Relaxed structures from a DFT study of Co on Al's site at the antiphase boundary on (112) in RuAl (Pm-3m)

They can include metastable forms and reference structures, such as a clean host or a free molecule. Learned potentials proposed many of the starting structures, and made any amorphous part.

A guest at one site (Al79CoRu80, net moment 2.5 μB), relaxed in r2SCAN:
160
Lattice="8.4377 0 0 0 10.334 0 0 -1.3438 24.4593" pbc="T T T"
Al 2.11 1.097 0.574
Al 6.328 1.097 0.574
Ru 2.109 3.681 0.576
Ru 6.329 3.681 0.576
Al 2.11 6.265 0.574
Al 6.328 6.265 0.574
Ru 2.109 8.848 0.577
Ru 6.329 8.848 0.577
Ru 0 1.952 1.791
Ru 4.219 1.953 1.793
Al 0 4.536 1.791
Al 4.219 4.537 1.789
Ru 0 7.118 1.794
Ru 4.219 7.12 1.795
Al 0 9.703 1.791
Al 4.219 9.703 1.79
Ru 2.11 0.223 3.01
Ru 6.328 0.223 3.01
Al 2.109 2.807 3.01
Al 6.329 2.807 3.01
Ru 2.108 5.391 3.011
Ru 6.33 5.391 3.011
Al 2.109 7.974 3.012
Al 6.329 7.974 3.012
Al 0 1.085 4.226
Al 4.219 1.084 4.227
Ru 0 3.666 4.227
Ru 4.219 3.665 4.224
Al 0 6.253 4.231
Al 4.219 6.25 4.228
Ru 0 8.836 4.228
Ru 4.219 8.833 4.226
Ru 2.109 1.945 5.444
Ru 6.329 1.945 5.444
Al 2.11 4.526 5.45
Al 6.328 4.526 5.45
Ru 2.11 7.111 5.448
Ru 6.328 7.111 5.448
Al 2.108 9.695 5.448
Al 6.33 9.695 5.448
Ru 0 0.227 6.66
Ru 4.219 0.222 6.657
Al 0 2.793 6.679
Al 4.219 2.798 6.673
Ru 0 5.382 6.661
Ru 4.219 5.381 6.657
Al 0 7.961 6.673
Al 4.219 7.961 6.668
Al 2.107 1.058 7.885
Al 6.331 1.058 7.885
Ru 2.102 3.643 7.884
Ru 6.336 3.643 7.884
Al 2.108 6.217 7.891
Al 6.33 6.217 7.891
Ru 2.114 8.815 7.875
Ru 6.323 8.815 7.875
Al 0 9.656 9.036
Ru 4.219 1.915 9.128
Al 0 4.494 9.061
Al 4.219 4.505 9.051
Ru 0 7.067 9.131
Ru 4.219 7.077 9.12
Al 4.219 9.675 9.05
Ru 0 1.886 9.195
Al 2.115 7.861 10.236
Al 6.323 7.861 10.236
Al 2.122 2.699 10.255
Al 6.316 2.699 10.255
Ru 2.083 0.108 10.43
Ru 6.355 0.108 10.43
Ru 2.108 5.279 10.446
Ru 6.33 5.279 10.446
Al 4.219 1.032 11.463
Al 0 6.158 11.467
Al 4.219 6.209 11.454
Ru 0 8.792 11.507
Ru 4.219 8.813 11.532
Co 0 0.987 11.594
Ru 0 3.525 11.577
Ru 4.219 3.643 11.553
Ru 2.104 4.118 12.846
Ru 6.334 4.118 12.846
Ru 2.101 9.32 12.81
Ru 6.337 9.32 12.81
Al 2.044 1.566 12.911
Al 6.393 1.566 12.911
Al 2.105 6.73 12.931
Al 6.333 6.73 12.931
Ru 4.219 2.445 13.923
Ru 0 7.637 13.932
Ru 4.219 7.634 13.934
Ru 0 2.505 14.023
Al 0 -0.103 14.127
Al 4.219 -0.124 14.141
Al 4.219 5.036 14.147
Al 0 5.057 14.158
Ru 2.108 0.671 15.26
Ru 6.33 0.671 15.26
Al 2.121 3.248 15.343
Al 6.317 3.248 15.343
Ru 2.114 5.841 15.264
Ru 6.324 5.841 15.264
Al 2.108 8.417 15.325
Al 6.329 8.417 15.325
Al 0 1.524 16.516
Al 4.219 1.526 16.492
Ru 0 4.107 16.527
Ru 4.219 4.1 16.519
Al 0 6.701 16.494
Al 4.219 6.695 16.497
Ru 0 9.267 16.505
Ru 4.219 9.264 16.51
Al 2.107 -0.212 17.715
Al 6.331 -0.212 17.715
Ru 2.112 2.365 17.737
Ru 6.326 2.365 17.737
Al 2.111 4.958 17.72
Al 6.327 4.958 17.72
Ru 2.109 7.533 17.731
Ru 6.329 7.533 17.731
Ru 4.219 0.639 18.942
Al 0 3.223 18.947
Al 4.219 3.224 18.948
Ru 0 5.81 18.947
Ru 4.219 5.809 18.946
Al 0 8.394 18.94
Al 4.219 8.391 18.944
Ru 0 0.639 18.951
Ru 2.109 -1.08 20.165
Ru 6.329 -1.08 20.165
Al 2.111 1.502 20.165
Al 6.327 1.502 20.165
Ru 2.109 4.088 20.165
Ru 6.329 4.088 20.165
Al 2.11 6.67 20.163
Al 6.327 6.67 20.163
Al 0 -0.223 21.384
Al 4.219 -0.222 21.378
Ru 0 2.362 21.383
Ru 4.219 2.361 21.382
Al 0 4.944 21.382
Al 4.219 4.945 21.381
Ru 0 7.529 21.381
Ru 4.219 7.528 21.382
Ru 2.111 0.632 22.599
Ru 6.327 0.632 22.599
Al 2.11 3.216 22.602
Al 6.328 3.216 22.602
Ru 2.109 5.8 22.598
Ru 6.329 5.8 22.598
Al 2.109 8.383 22.602
Al 6.329 8.383 22.602
Ru 0 -1.098 23.817
Ru 4.219 -1.097 23.814
Al 0 1.486 23.817
Al 4.219 1.487 23.818
Ru 0 4.07 23.816
Ru 4.219 4.071 23.815
Al 0 6.653 23.818
Al 4.219 6.653 23.818

A guest at one site (Al79CoRu80, net moment 3.3 μB), relaxed in r2SCAN:
160
Lattice="8.4377 0 0 0 10.334 0 0 -1.3438 24.4593" pbc="T T T"
Al 2.103 1.104 0.575
Al 6.322 1.103 0.573
Ru 2.103 3.688 0.576
Ru 6.322 3.687 0.577
Al 2.103 6.271 0.577
Al 6.322 6.271 0.574
Ru 2.103 8.854 0.577
Ru 6.322 8.854 0.577
Ru 4.213 1.964 1.793
Ru 8.431 1.964 1.793
Al 4.212 4.548 1.791
Al 8.432 4.548 1.791
Ru 4.212 7.131 1.794
Ru 8.432 7.131 1.794
Al 4.212 9.715 1.791
Al 8.432 9.715 1.791
Ru 2.103 0.243 3.014
Ru 6.322 0.24 3.01
Al 2.103 2.824 3.012
Al 6.322 2.824 3.013
Ru 2.103 5.406 3.016
Ru 6.322 5.407 3.011
Al 2.103 7.991 3.013
Al 6.322 7.991 3.014
Al 4.213 1.104 4.228
Al 8.431 1.104 4.228
Ru 4.211 3.686 4.228
Ru 8.433 3.686 4.228
Al 4.213 6.271 4.229
Al 8.431 6.271 4.229
Ru 4.212 8.854 4.23
Ru 8.432 8.854 4.23
Ru 6.322 1.969 5.449
Al 6.322 4.553 5.449
Ru 6.322 7.13 5.448
Al 6.322 9.717 5.445
Ru 2.103 1.972 5.45
Al 2.103 4.545 5.465
Ru 2.103 7.134 5.45
Al 2.103 9.718 5.451
Ru 4.217 0.25 6.66
Ru 8.426 0.25 6.66
Al 0.002 2.828 6.67
Al 4.204 2.828 6.67
Ru 0 5.409 6.661
Ru 4.206 5.409 6.661
Al 4.212 7.989 6.673
Al 8.432 7.989 6.673
Al 2.103 1.078 7.885
Al 6.322 1.083 7.896
Ru 6.322 3.672 7.873
Al 2.103 6.248 7.895
Al 6.322 6.253 7.893
Ru 2.103 8.845 7.882
Ru 6.322 8.845 7.874
Ru 2.103 3.657 7.957
Ru 0.01 1.966 9.122
Ru 4.196 1.966 9.122
Al 4.229 4.556 9.056
Al 8.415 4.556 9.056
Ru 4.209 7.124 9.131
Ru 8.434 7.124 9.131
Al 4.218 9.712 9.051
Al 8.426 9.712 9.051
Al 6.322 2.739 10.236
Al 6.322 7.91 10.249
Al 2.103 7.901 10.258
Ru 2.103 0.173 10.428
Ru 6.322 0.168 10.445
Co 2.103 2.718 10.369
Ru 2.103 5.292 10.451
Ru 6.322 5.33 10.451
Al 4.213 1.082 11.447
Al 8.431 1.082 11.447
Ru 4.215 3.662 11.528
Ru 8.429 3.662 11.528
Al 4.208 6.244 11.458
Al 8.436 6.244 11.458
Ru 4.212 8.85 11.545
Ru 8.432 8.85 11.545
Ru 2.103 4.088 12.838
Ru 6.322 4.096 12.833
Ru 6.322 9.25 12.832
Ru 2.103 9.262 12.823
Al 2.103 1.536 12.912
Al 6.322 1.514 12.933
Al 2.103 6.668 12.947
Al 6.322 6.679 12.937
Ru 4.213 2.437 13.928
Ru 8.43 2.437 13.928
Ru 4.208 7.602 13.932
Ru 8.435 7.602 13.932
Al 4.213 -0.146 14.134
Al 8.43 -0.146 14.134
Al 0.006 5.017 14.129
Al 4.2 5.017 14.129
Ru 2.103 0.638 15.249
Ru 6.322 0.634 15.26
Al 2.103 3.216 15.329
Al 6.322 3.21 15.326
Ru 2.103 5.812 15.28
Ru 6.322 5.797 15.258
Al 2.103 8.386 15.33
Al 6.322 8.377 15.33
Al 4.211 1.504 16.488
Al 8.432 1.504 16.488
Ru 4.213 4.075 16.511
Ru 8.431 4.075 16.511
Al 4.216 6.671 16.491
Al 8.428 6.671 16.491
Ru 4.212 9.242 16.512
Ru 8.432 9.242 16.512
Al 2.103 -0.231 17.711
Al 6.322 -0.234 17.716
Ru 2.103 2.343 17.729
Ru 6.322 2.342 17.729
Al 2.103 4.931 17.721
Al 6.322 4.933 17.715
Ru 2.103 7.512 17.734
Ru 6.322 7.511 17.731
Ru 4.212 0.625 18.941
Ru 8.432 0.625 18.941
Al 4.212 3.208 18.94
Al 8.432 3.208 18.94
Ru 4.212 5.792 18.942
Ru 8.431 5.792 18.942
Al 4.212 8.375 18.942
Al 8.431 8.375 18.942
Ru 2.103 -1.091 20.161
Ru 6.322 -1.092 20.163
Al 2.103 1.491 20.161
Al 6.322 1.49 20.16
Ru 2.103 4.075 20.163
Ru 6.322 4.075 20.162
Al 2.103 6.657 20.164
Al 6.322 6.656 20.163
Al 4.212 -0.23 21.378
Al 8.431 -0.23 21.378
Ru 4.213 2.353 21.378
Ru 8.431 2.353 21.378
Al 4.213 4.937 21.379
Al 8.431 4.937 21.379
Ru 4.213 7.521 21.379
Ru 8.431 7.521 21.379
Ru 2.103 0.628 22.596
Ru 6.322 0.629 22.596
Al 2.103 3.211 22.6
Al 6.322 3.212 22.6
Ru 2.103 5.794 22.598
Ru 6.322 5.795 22.598
Al 2.103 8.378 22.6
Al 6.322 8.378 22.601
Ru 4.212 -1.095 23.814
Ru 8.432 -1.095 23.814
Al 4.212 1.488 23.816
Al 8.431 1.488 23.816
Ru 4.212 4.071 23.814
Ru 8.432 4.071 23.814
Al 4.213 6.655 23.816
Al 8.431 6.655 23.816

A guest at one site (Al79CoRu80, net moment 3.8 μB), relaxed in r2SCAN:
160
Lattice="8.4377 0 0 0 10.334 0 0 -1.3438 24.4593" pbc="T T T"
Al 2.1 1.1 0.576
Al 6.319 1.1 0.576
Ru 2.1 3.683 0.578
Ru 6.319 3.683 0.578
Al 2.101 6.267 0.576
Al 6.318 6.267 0.576
Ru 2.099 8.851 0.577
Ru 6.32 8.851 0.577
Ru 4.21 1.964 1.794
Ru 8.428 1.967 1.796
Al 4.21 4.548 1.792
Al 8.428 4.549 1.791
Ru 4.21 7.131 1.797
Ru 8.428 7.131 1.792
Al 4.21 9.715 1.792
Al 8.428 9.716 1.794
Ru 2.1 0.243 3.015
Ru 6.319 0.243 3.015
Al 2.1 2.825 3.016
Al 6.319 2.825 3.016
Ru 2.101 5.408 3.013
Ru 6.318 5.408 3.013
Al 2.098 7.992 3.014
Al 6.321 7.992 3.014
Al 4.21 1.106 4.228
Al 8.428 1.11 4.23
Ru 4.21 3.689 4.229
Ru 8.428 3.697 4.229
Al 4.21 6.275 4.234
Al 8.428 6.277 4.226
Ru 4.21 8.852 4.227
Ru 8.428 8.86 4.232
Ru 2.094 7.133 5.45
Ru 6.325 7.133 5.45
Ru 2.105 1.974 5.453
Ru 6.314 1.974 5.453
Al 2.099 4.555 5.451
Al 6.321 4.555 5.451
Al 2.103 9.721 5.45
Al 6.316 9.721 5.45
Ru 4.21 0.256 6.663
Ru 8.428 0.255 6.662
Al 4.21 2.835 6.671
Al 8.428 2.823 6.659
Ru 4.21 5.411 6.662
Ru 8.428 5.411 6.693
Al 4.21 7.999 6.669
Al 8.428 7.999 6.673
Al 2.1 1.1 7.897
Al 6.32 1.1 7.897
Ru 2.07 3.706 7.895
Ru 6.349 3.706 7.895
Al 2.114 6.277 7.896
Al 6.305 6.277 7.896
Ru 2.097 8.862 7.881
Ru 6.322 8.862 7.881
Ru 4.21 1.983 9.116
Ru 8.429 1.986 9.122
Al 4.21 4.563 9.055
Co 8.428 4.558 9.071
Ru 4.21 7.144 9.131
Ru 8.429 7.115 9.124
Al 4.21 9.733 9.057
Al 8.429 9.727 9.058
Al 2.103 2.752 10.266
Al 6.316 2.751 10.266
Al 2.097 7.923 10.255
Al 6.322 7.923 10.255
Ru 2.097 5.341 10.448
Ru 6.322 5.341 10.448
Ru 2.099 0.177 10.454
Ru 6.32 0.177 10.454
Al 4.21 1.116 11.446
Al 8.428 1.105 11.451
Ru 8.429 3.701 11.533
Al 4.21 6.285 11.453
Al 8.428 6.268 11.458
Ru 8.428 8.858 11.545
Ru 4.21 3.711 11.553
Ru 4.21 8.87 11.55
Ru 2.097 4.057 12.832
Ru 6.322 4.057 12.832
Ru 2.1 9.224 12.835
Ru 6.32 9.224 12.835
Al 2.1 1.477 12.939
Al 6.319 1.477 12.939
Al 2.103 6.643 12.936
Al 6.316 6.643 12.936
Ru 4.21 2.411 13.927
Ru 8.428 2.408 13.926
Ru 4.21 7.58 13.931
Ru 8.428 7.574 13.927
Al 4.21 -0.169 14.135
Al 8.429 -0.173 14.136
Al 4.21 4.998 14.134
Al 8.429 4.99 14.136
Ru 2.1 0.608 15.263
Ru 6.319 0.608 15.263
Al 2.099 3.186 15.329
Al 6.32 3.186 15.329
Ru 2.099 5.774 15.261
Ru 6.32 5.774 15.261
Al 2.1 8.352 15.331
Al 6.32 8.352 15.331
Al 4.21 1.483 16.491
Al 8.428 1.481 16.49
Ru 4.21 4.053 16.513
Ru 8.428 4.052 16.516
Al 4.21 6.648 16.49
Al 8.428 6.648 16.49
Ru 4.21 9.221 16.515
Ru 8.428 9.219 16.514
Al 2.099 -0.256 17.718
Al 6.32 -0.256 17.718
Ru 2.1 2.322 17.731
Ru 6.32 2.322 17.732
Al 2.101 4.911 17.717
Al 6.318 4.911 17.717
Ru 2.1 7.489 17.732
Ru 6.319 7.489 17.732
Ru 4.21 0.606 18.943
Ru 8.428 0.607 18.943
Al 4.21 3.189 18.941
Al 8.428 3.19 18.944
Ru 4.21 5.774 18.943
Ru 8.428 5.775 18.943
Al 4.21 8.356 18.944
Al 8.428 8.357 18.943
Ru 2.1 -1.107 20.163
Ru 6.319 -1.107 20.163
Al 2.1 1.475 20.163
Al 6.319 1.475 20.163
Ru 2.101 4.06 20.164
Ru 6.319 4.06 20.164
Al 2.1 6.642 20.164
Al 6.319 6.642 20.164
Al 4.21 -0.243 21.38
Al 8.428 -0.243 21.38
Ru 4.21 2.341 21.38
Ru 8.428 2.341 21.38
Al 4.21 4.925 21.38
Al 8.428 4.925 21.379
Ru 4.21 7.508 21.381
Ru 8.428 7.508 21.379
Ru 2.1 0.619 22.598
Ru 6.319 0.619 22.598
Al 2.1 3.202 22.601
Al 6.319 3.202 22.601
Ru 2.1 5.785 22.599
Ru 6.319 5.785 22.599
Al 2.1 8.369 22.601
Al 6.319 8.369 22.601
Ru 4.21 -1.103 23.815
Ru 8.428 -1.102 23.816
Al 4.21 1.481 23.816
Al 8.428 1.482 23.817
Ru 4.21 4.064 23.815
Ru 8.428 4.066 23.815
Al 4.21 6.648 23.819
Al 8.428 6.65 23.817

A guest at one site (Al79CoRu80, net moment 3.8 μB), relaxed in r2SCAN:
160
Lattice="8.4377 0 0 0 10.334 0 0 -1.3438 24.4593" pbc="T T T"
Al 2.106 1.099 0.574
Al 6.33 1.099 0.574
Ru 2.085 3.691 0.589
Ru 6.351 3.691 0.589
Al 2.121 6.273 0.568
Al 6.315 6.273 0.568
Ru 2.104 8.847 0.581
Ru 6.332 8.847 0.581
Ru -0.001 1.988 1.794
Ru 4.218 1.965 1.779
Al 4.218 4.543 1.789
Co 8.437 4.544 1.79
Ru -0.001 7.097 1.792
Ru 4.218 7.121 1.805
Al 4.218 9.71 1.789
Al 8.437 9.71 1.789
Ru 2.104 0.237 3.004
Ru 6.332 0.237 3.004
Al 2.122 2.811 3.016
Al 6.315 2.811 3.016
Ru 2.085 5.394 2.996
Ru 6.351 5.394 2.996
Al 2.107 7.985 3.01
Al 6.33 7.985 3.01
Al -0.001 1.105 4.224
Al 4.218 1.108 4.222
Ru -0.001 3.693 4.198
Ru 4.218 3.699 4.223
Al 4.218 6.274 4.229
Al 8.437 6.276 4.235
Ru -0.001 8.85 4.22
Ru 4.218 8.854 4.222
Ru 2.103 1.974 5.446
Ru 6.333 1.974 5.446
Al 2.107 4.554 5.443
Al 6.329 4.554 5.443
Ru 2.111 7.134 5.442
Ru 6.325 7.134 5.442
Al 2.11 9.723 5.441
Al 6.326 9.723 5.441
Ru -0.001 0.25 6.652
Ru 4.218 0.256 6.653
Al -0.001 2.826 6.674
Al 4.218 2.829 6.664
Ru -0.001 5.412 6.654
Ru 4.218 5.419 6.654
Al -0.001 7.996 6.668
Al 4.218 7.998 6.668
Al 2.108 1.092 7.895
Al 6.328 1.092 7.895
Ru 2.109 3.689 7.871
Ru 6.327 3.689 7.871
Al 2.109 6.26 7.894
Al 6.327 6.26 7.894
Ru 2.109 8.853 7.868
Ru 6.327 8.853 7.868
Ru -0.001 1.962 9.125
Ru 4.218 1.965 9.121
Al -0.001 4.551 9.057
Al 4.218 4.554 9.056
Ru -0.001 7.128 9.121
Ru 4.218 7.132 9.122
Al 4.218 9.72 9.053
Al 8.437 9.718 9.052
Al 2.109 2.746 10.248
Al 6.327 2.746 10.248
Al 2.108 7.912 10.247
Al 6.328 7.912 10.247
Ru 2.108 0.164 10.454
Ru 6.328 0.164 10.454
Ru 2.108 5.331 10.456
Ru 6.328 5.331 10.456
Al 4.218 1.094 11.448
Al 4.218 6.262 11.45
Al 8.437 6.261 11.45
Al 8.437 1.093 11.451
Ru -0.001 3.681 11.553
Ru 4.218 3.683 11.553
Ru 4.218 8.85 11.552
Ru -0.001 8.851 11.551
Ru 2.108 4.058 12.837
Ru 6.328 4.058 12.837
Ru 2.109 9.226 12.835
Ru 6.327 9.226 12.835
Al 2.109 1.48 12.939
Al 6.327 1.48 12.939
Al 2.108 6.647 12.939
Al 6.328 6.647 12.939
Ru -0.001 2.41 13.935
Ru 4.218 2.411 13.934
Ru -0.001 7.578 13.933
Ru 4.218 7.577 13.934
Al -0.001 -0.172 14.141
Al 4.218 -0.172 14.14
Al -0.001 4.996 14.139
Al 4.218 4.997 14.139
Ru 2.109 0.61 15.267
Ru 6.327 0.61 15.267
Al 2.108 3.188 15.334
Al 6.328 3.188 15.334
Ru 2.109 5.777 15.266
Ru 6.327 5.777 15.266
Al 2.109 8.355 15.333
Al 6.328 8.355 15.333
Al -0.001 1.482 16.493
Al 4.218 1.481 16.493
Ru -0.001 4.054 16.518
Ru 4.218 4.052 16.517
Al 4.218 6.648 16.494
Al -0.001 6.65 16.491
Ru -0.001 9.22 16.518
Ru 4.218 9.219 16.518
Al 2.109 -0.255 17.721
Al 6.327 -0.255 17.721
Ru 2.109 2.322 17.735
Ru 6.327 2.322 17.735
Al 2.11 4.912 17.72
Al 6.326 4.912 17.72
Ru 2.108 7.49 17.734
Ru 6.328 7.49 17.734
Ru -0.001 0.61 18.946
Ru 4.218 0.607 18.946
Al -0.001 3.192 18.945
Al 4.218 3.19 18.945
Ru -0.001 5.776 18.94
Ru 4.218 5.774 18.946
Al -0.001 8.359 18.947
Al 4.218 8.356 18.947
Ru 2.109 -1.105 20.167
Ru 6.327 -1.105 20.168
Al 2.108 1.475 20.167
Al 6.329 1.475 20.167
Ru 2.109 4.061 20.165
Ru 6.327 4.061 20.165
Al 2.107 6.642 20.165
Al 6.329 6.642 20.165
Al -0.001 -0.241 21.382
Al 4.218 -0.244 21.383
Ru -0.001 2.348 21.383
Ru 4.218 2.34 21.38
Al -0.001 4.929 21.374
Al 4.218 4.923 21.386
Ru -0.001 7.512 21.384
Ru 4.218 7.503 21.382
Ru 2.111 0.62 22.601
Ru 6.325 0.62 22.601
Al 2.108 3.2 22.602
Al 6.328 3.2 22.602
Ru 2.104 5.78 22.597
Ru 6.332 5.779 22.597
Al 2.11 8.366 22.605
Al 6.326 8.366 22.605
Ru -0.001 -1.105 23.819
Ru 4.218 -1.109 23.818
Al -0.001 1.472 23.808
Al 4.218 1.474 23.812
Ru 4.218 4.048 23.817
Ru -0.001 4.054 23.839
Al -0.001 6.644 23.818
Al 4.218 6.641 23.82

A guest at one site (Al79CoRu80, net moment 3.8 μB), relaxed in r2SCAN:
160
Lattice="8.4377 0 0 0 10.334 0 0 -1.3438 24.4593" pbc="T T T"
Co 2.11 1.103 0.573
Al 6.329 1.101 0.573
Ru 2.11 3.656 0.573
Ru 6.329 3.679 0.587
Al 2.11 6.269 0.572
Al 6.329 6.268 0.573
Ru 2.11 8.882 0.576
Ru 6.329 8.857 0.561
Ru 0.023 1.954 1.777
Ru 4.197 1.954 1.777
Al 0.003 4.546 1.788
Al 4.217 4.545 1.788
Ru 0.005 7.131 1.786
Ru 4.215 7.131 1.786
Al 4.232 9.705 1.794
Al 8.425 9.705 1.794
Ru 2.11 0.25 2.982
Ru 6.329 0.255 3.006
Al 2.11 2.831 3.018
Al 6.329 2.829 3.013
Ru 2.11 5.408 3.003
Ru 6.329 5.412 3.005
Al 2.11 7.993 3.007
Al 6.329 7.997 3.007
Al 0.002 1.106 4.222
Al 4.218 1.106 4.222
Ru 4.221 3.685 4.221
Ru 8.436 3.685 4.221
Al -0.001 6.275 4.22
Al 4.221 6.275 4.22
Ru 0.006 8.859 4.225
Ru 4.214 8.859 4.225
Ru 2.11 1.966 5.442
Ru 6.329 1.973 5.444
Al 2.11 4.556 5.442
Al 6.329 4.559 5.442
Ru 2.11 7.136 5.44
Ru 6.329 7.144 5.443
Al 2.11 9.72 5.448
Al 6.329 9.724 5.438
Ru 0 0.257 6.654
Ru 4.22 0.257 6.654
Al 0.001 2.834 6.667
Al 4.219 2.834 6.667
Ru 0 5.422 6.651
Ru 4.22 5.422 6.651
Al 0.002 8.001 6.668
Al 4.218 8.001 6.668
Al 2.11 1.096 7.896
Al 6.329 1.098 7.896
Ru 2.11 3.691 7.869
Ru 6.329 3.694 7.87
Al 2.11 6.264 7.891
Al 6.329 6.265 7.894
Ru 2.11 8.859 7.874
Ru 6.329 8.861 7.87
Ru 0.001 1.97 9.122
Ru 4.219 1.97 9.122
Al 0 4.559 9.054
Al 4.22 4.559 9.054
Ru 0.002 7.136 9.122
Ru 4.218 7.136 9.122
Al 0 9.726 9.054
Al 4.22 9.726 9.054
Al 2.11 2.75 10.248
Al 6.329 2.751 10.248
Al 6.329 7.918 10.247
Al 2.11 7.917 10.251
Ru 2.11 0.169 10.456
Ru 6.329 0.169 10.455
Ru 2.11 5.337 10.454
Ru 6.329 5.337 10.455
Al 0 1.101 11.449
Al 4.22 1.101 11.449
Al 0 6.268 11.449
Al 4.22 6.268 11.449
Ru 0.001 3.689 11.552
Ru 4.219 3.689 11.552
Ru 0 8.855 11.551
Ru 4.22 8.855 11.551
Ru 2.11 4.062 12.834
Ru 6.329 4.062 12.835
Ru 2.11 9.227 12.836
Ru 6.329 9.231 12.836
Al 2.11 1.482 12.937
Al 6.329 1.484 12.938
Al 2.11 6.649 12.939
Al 6.329 6.65 12.938
Ru 0.001 2.414 13.932
Ru 4.219 2.414 13.932
Ru 0.001 7.581 13.932
Ru 4.22 7.581 13.932
Al 0.001 -0.168 14.138
Al 4.219 -0.168 14.138
Al 0 5 14.138
Al 4.22 5 14.138
Ru 2.11 0.615 15.265
Ru 6.329 0.613 15.265
Al 2.11 3.193 15.331
Al 6.329 3.192 15.333
Ru 2.11 5.78 15.266
Ru 6.329 5.78 15.266
Al 2.11 8.359 15.333
Al 6.329 8.358 15.332
Al -0.001 1.485 16.493
Al 4.221 1.485 16.493
Ru 0.002 4.057 16.516
Ru 4.218 4.057 16.516
Al 0 6.652 16.493
Al 4.22 6.652 16.493
Ru 0 9.223 16.517
Ru 4.22 9.223 16.517
Al 6.329 -0.25 17.719
Al 2.11 -0.25 17.719
Ru 2.11 2.327 17.729
Ru 6.329 2.327 17.735
Al 2.11 4.917 17.721
Al 6.329 4.916 17.72
Ru 2.11 7.496 17.734
Ru 6.329 7.494 17.734
Ru 0 0.611 18.944
Ru 4.22 0.611 18.944
Al 0.003 3.195 18.944
Al 4.218 3.195 18.944
Ru 0 5.78 18.946
Ru 4.22 5.78 18.946
Al 0.002 8.361 18.947
Al 4.218 8.361 18.947
Ru 2.11 -1.096 20.166
Ru 6.329 -1.104 20.163
Al 2.11 1.483 20.159
Al 6.329 1.478 20.17
Ru 2.11 4.069 20.167
Ru 6.329 4.06 20.165
Al 2.11 6.648 20.165
Al 6.329 6.644 20.166
Al 0.001 -0.24 21.38
Al 4.219 -0.24 21.38
Ru 0.006 2.339 21.379
Ru 4.215 2.339 21.379
Al -0.001 4.925 21.383
Al 4.221 4.925 21.383
Ru 4.222 7.513 21.383
Ru 8.436 7.513 21.383
Ru 2.11 0.611 22.622
Ru 6.329 0.606 22.6
Al 2.11 3.202 22.601
Al 6.329 3.198 22.602
Ru 2.11 5.787 22.601
Ru 6.329 5.784 22.6
Al 2.11 8.363 22.59
Al 6.329 8.366 22.595
Ru 0.024 -1.091 23.827
Ru 4.196 -1.091 23.827
Al 4.231 1.491 23.809
Al 8.426 1.491 23.809
Ru 0.005 4.066 23.818
Ru 4.216 4.066 23.818
Al 0.003 6.651 23.815
Al 4.217 6.651 23.815
